Relaxed structures from a DFT study of C2H4 adsorbed on fluorinated β-Ga2O3(010), with 2.9 terminal F and 8.7 bridging F per nm²

They can include metastable forms and reference structures, such as a clean host or a free molecule. Learned potentials proposed many of the starting structures, and made any amorphous part.

A slab (C2F32Ga48H4O56), relaxed in r2SCAN+rVV10 with the first 48 atoms held:
142
Lattice="11.595 0 0 -2.9132 11.8541 0 0 0 31" pbc="T T F"
F 0.421 1.846 5.002
F 6.207 1.847 5.006
F 2.45 10.017 5.001
F 8.243 10.016 5
F 1.438 5.93 5.186
F 7.235 5.929 5.186
F 4.337 5.929 5.371
F 10.134 5.93 5.371
Ga 0.072 5.023 6.224
Ga 5.868 5.022 6.224
Ga 2.802 6.839 6.224
Ga 8.6 6.838 6.224
F 1.545 0.019 6.572
F 7.342 0.02 6.572
Ga 1.179 1.976 6.566
Ga 6.975 1.976 6.567
O 1.456 3.825 6.609
F 4.438 3.794 6.647
O 7.253 3.825 6.608
F 10.237 3.793 6.646
O 1.418 8.035 6.608
O 7.216 8.034 6.609
F -1.565 8.067 6.646
F 4.232 8.066 6.645
Ga 1.692 9.885 6.566
Ga 7.489 9.884 6.566
F 1.327 11.842 6.574
F 7.125 11.844 6.573
O 0.003 5.939 7.832
O 2.871 5.923 7.832
O 5.801 5.938 7.832
O 8.669 5.922 7.832
O 2.711 2.022 7.922
O 8.508 2.022 7.923
Ga 2.882 4.02 7.894
Ga 8.68 4.019 7.893
Ga -0.009 7.841 7.893
Ga 5.79 7.84 7.894
O 0.161 9.838 7.921
O 5.959 9.839 7.92
Ga 4.268 1.071 8.055
Ga 10.066 1.071 8.054
O 0.104 1.823 8.086
O 5.9 1.823 8.087
O 2.77 10.037 8.085
O 8.567 10.038 8.085
Ga -1.396 10.79 8.053
Ga 4.402 10.79 8.053
Ga -0.043 4.849 9.321
Ga 5.767 4.842 9.312
Ga 2.905 7.017 9.316
Ga 8.707 7.014 9.316
O 4.157 3.97 9.374
O 9.954 3.957 9.374
O -1.284 7.891 9.372
O 4.513 7.89 9.377
O 7.33 3.832 9.471
O 1.538 3.858 9.467
O 1.337 8.018 9.466
O 7.131 8.012 9.467
O 4.258 0.066 9.587
O 10.066 0.06 9.584
Ga 7.141 1.834 9.572
Ga 1.342 1.862 9.559
Ga 1.542 10.011 9.568
Ga 7.325 10.005 9.559
O -1.395 11.806 9.584
O 4.406 11.775 9.62
O 8.605 5.966 10.838
Ga 8.775 4.049 10.893
Ga 2.974 4.091 10.88
O 0.066 5.876 10.856
O 5.856 5.867 10.854
O 2.815 6.008 10.867
Ga -0.104 7.793 10.886
Ga 5.687 7.783 10.884
O 2.784 2.1 10.987
O 8.586 2.066 10.991
O 0.081 9.781 10.976
O 5.876 9.771 10.994
Ga 4.354 1.087 11.13
Ga 10.167 1.088 11.119
O 5.984 1.922 11.099
O 0.168 1.987 11.075
O 2.704 9.905 11.086
O 8.504 9.896 11.07
Ga -1.487 10.784 11.125
Ga 4.308 10.791 11.216
O 4.204 4.127 12.357
O 10.014 4.141 12.379
Ga 5.859 4.816 12.357
Ga 0.051 4.886 12.399
Ga 2.809 7.034 12.389
Ga 8.631 6.961 12.368
O -1.353 7.738 12.353
O 4.472 7.722 12.42
O 1.608 3.935 12.535
O 7.42 3.9 12.513
O 1.236 7.946 12.513
O 7.08 7.917 12.489
Ga 7.234 9.963 12.544
O 1.444 0.023 12.61
O 4.273 0.017 12.616
O 10.139 0.004 12.603
Ga 1.439 1.922 12.557
Ga 7.231 1.854 12.612
Ga 1.423 9.97 12.57
O 4.336 11.803 12.775
O 8.678 2.115 13.837
F -0.11 2.162 13.812
F 5.662 2.206 13.76
Ga 5.661 7.888 13.838
F 2.913 9.694 13.76
O 5.851 9.714 13.836
F 8.774 9.705 13.796
O -0.021 9.755 13.836
O 2.845 2.143 13.87
Ga 3.124 3.978 13.863
Ga 8.922 3.953 13.879
F 5.88 5.897 13.857
F 8.549 5.932 13.882
F 0.086 5.955 13.893
F 2.787 5.965 13.891
Ga -0.293 7.917 13.874
Ga 4.211 0.931 14.234
Ga 10.072 0.916 14.214
Ga -1.401 10.956 14.22
Ga 4.409 10.858 14.453
F 0.026 0.002 15.068
F 5.587 0.121 15.122
F 2.801 0.022 15.264
F 8.867 0.025 15.288
F 3.876 4.21 15.437
F -1.074 7.763 15.433
F 9.562 4.147 15.492
H 4.574 6.213 15.847
H 6.94 6.995 16.008
C 4.819 7.261 15.999
F 4.22 10.064 16.022
C 6.104 7.691 16.069
H 4.022 7.985 16.145
H 6.312 8.733 16.29

A slab (C2F32Ga48H4O56), relaxed in r2SCAN+rVV10 with the first 48 atoms held:
142
Lattice="11.595 0 0 -2.9132 11.8541 0 0 0 31" pbc="T T F"
F 0.421 1.846 5.002
F 6.207 1.847 5.006
F 2.45 10.017 5.001
F 8.243 10.016 5
F 1.438 5.93 5.186
F 7.235 5.929 5.186
F 4.337 5.929 5.371
F 10.134 5.93 5.371
Ga 0.072 5.023 6.224
Ga 5.868 5.022 6.224
Ga 2.802 6.839 6.224
Ga 8.6 6.838 6.224
F 1.545 0.019 6.572
F 7.342 0.02 6.572
Ga 1.179 1.976 6.566
Ga 6.975 1.976 6.567
O 1.456 3.825 6.609
F 4.438 3.794 6.647
O 7.253 3.825 6.608
F 10.237 3.793 6.646
O 1.418 8.035 6.608
O 7.216 8.034 6.609
F -1.565 8.067 6.646
F 4.232 8.066 6.645
Ga 1.692 9.885 6.566
Ga 7.489 9.884 6.566
F 1.327 11.842 6.574
F 7.125 11.844 6.573
O 0.003 5.939 7.832
O 2.871 5.923 7.832
O 5.801 5.938 7.832
O 8.669 5.922 7.832
O 2.711 2.022 7.922
O 8.508 2.022 7.923
Ga 2.882 4.02 7.894
Ga 8.68 4.019 7.893
Ga -0.009 7.841 7.893
Ga 5.79 7.84 7.894
O 0.161 9.838 7.921
O 5.959 9.839 7.92
Ga 4.268 1.071 8.055
Ga 10.066 1.071 8.054
O 0.104 1.823 8.086
O 5.9 1.823 8.087
O 2.77 10.037 8.085
O 8.567 10.038 8.085
Ga -1.396 10.79 8.053
Ga 4.402 10.79 8.053
Ga -0.033 4.846 9.317
Ga 5.759 4.857 9.337
Ga 2.906 7.011 9.321
Ga 8.706 7.011 9.321
O 4.154 3.976 9.384
O 9.954 3.97 9.372
O -1.287 7.896 9.374
O 4.517 7.884 9.376
O 1.539 3.85 9.472
O 7.335 3.852 9.47
O 1.333 8.014 9.47
O 7.133 8.01 9.471
O 4.266 0.06 9.588
O 10.063 0.061 9.589
Ga 1.344 1.863 9.56
Ga 7.139 1.858 9.557
Ga 1.532 10.002 9.559
Ga 7.332 10.003 9.563
O -1.389 11.802 9.585
O 4.407 11.798 9.587
Ga 2.991 4.08 10.92
Ga 8.773 4.08 10.884
O 0.055 5.877 10.854
O 5.859 5.858 10.894
O 2.8 5.995 10.863
O 8.608 5.993 10.865
Ga -0.12 7.786 10.891
Ga 5.692 7.772 10.893
O 2.794 2.083 10.984
O 8.588 2.084 10.983
O 0.082 9.776 10.985
O 5.887 9.773 10.982
Ga 4.367 1.087 11.126
Ga 10.166 1.085 11.129
O 0.173 1.965 11.077
O 5.971 1.966 11.072
O 2.703 9.898 11.078
O 8.508 9.901 11.081
Ga -1.486 10.787 11.129
Ga 4.313 10.77 11.125
O 4.179 4.126 12.411
O 10.013 4.107 12.353
Ga 0.055 4.844 12.371
Ga 5.82 4.839 12.443
Ga 2.825 7.006 12.389
Ga 8.613 6.993 12.403
O -1.348 7.747 12.386
O 4.45 7.769 12.361
Ga 7.254 1.909 12.549
O 1.611 3.911 12.526
O 7.405 3.914 12.544
O 1.266 7.956 12.536
O 7.068 7.962 12.534
O 1.462 0.026 12.618
O 7.267 0.004 12.615
Ga 1.466 1.931 12.554
Ga 7.228 9.944 12.558
Ga 1.427 9.954 12.555
O 7.213 11.844 12.619
O 1.413 11.852 12.618
F -0.119 2.134 13.791
F 5.724 2.103 13.777
O 8.673 2.106 13.847
F 0.093 5.929 13.845
F 2.983 9.723 13.809
F 8.79 9.73 13.827
O -0.007 9.762 13.837
O 2.881 2.116 13.86
Ga 8.94 3.953 13.871
F 8.612 5.918 13.894
F 2.845 5.959 13.893
F 5.937 5.988 13.876
Ga -0.237 7.906 13.877
Ga 5.519 7.909 13.884
O 5.804 9.753 13.857
Ga 3.109 3.979 14.009
Ga 4.275 0.928 14.218
Ga 10.053 0.906 14.221
Ga -1.377 10.969 14.222
Ga 4.413 10.95 14.225
F 0.001 0.021 15.09
F 5.795 -0.001 15.087
F 4.418 4.008 15.212
F 2.901 0.013 15.272
F 8.693 0.004 15.271
F 9.763 4.076 15.416
F 4.734 7.768 15.442
F -0.738 7.709 15.538
H 0.479 3.606 15.574
C 1.472 3.786 15.97
H 1.236 5.879 16.042
H 2.066 2.924 16.252
C 1.877 5.032 16.251
H 2.847 5.232 16.691
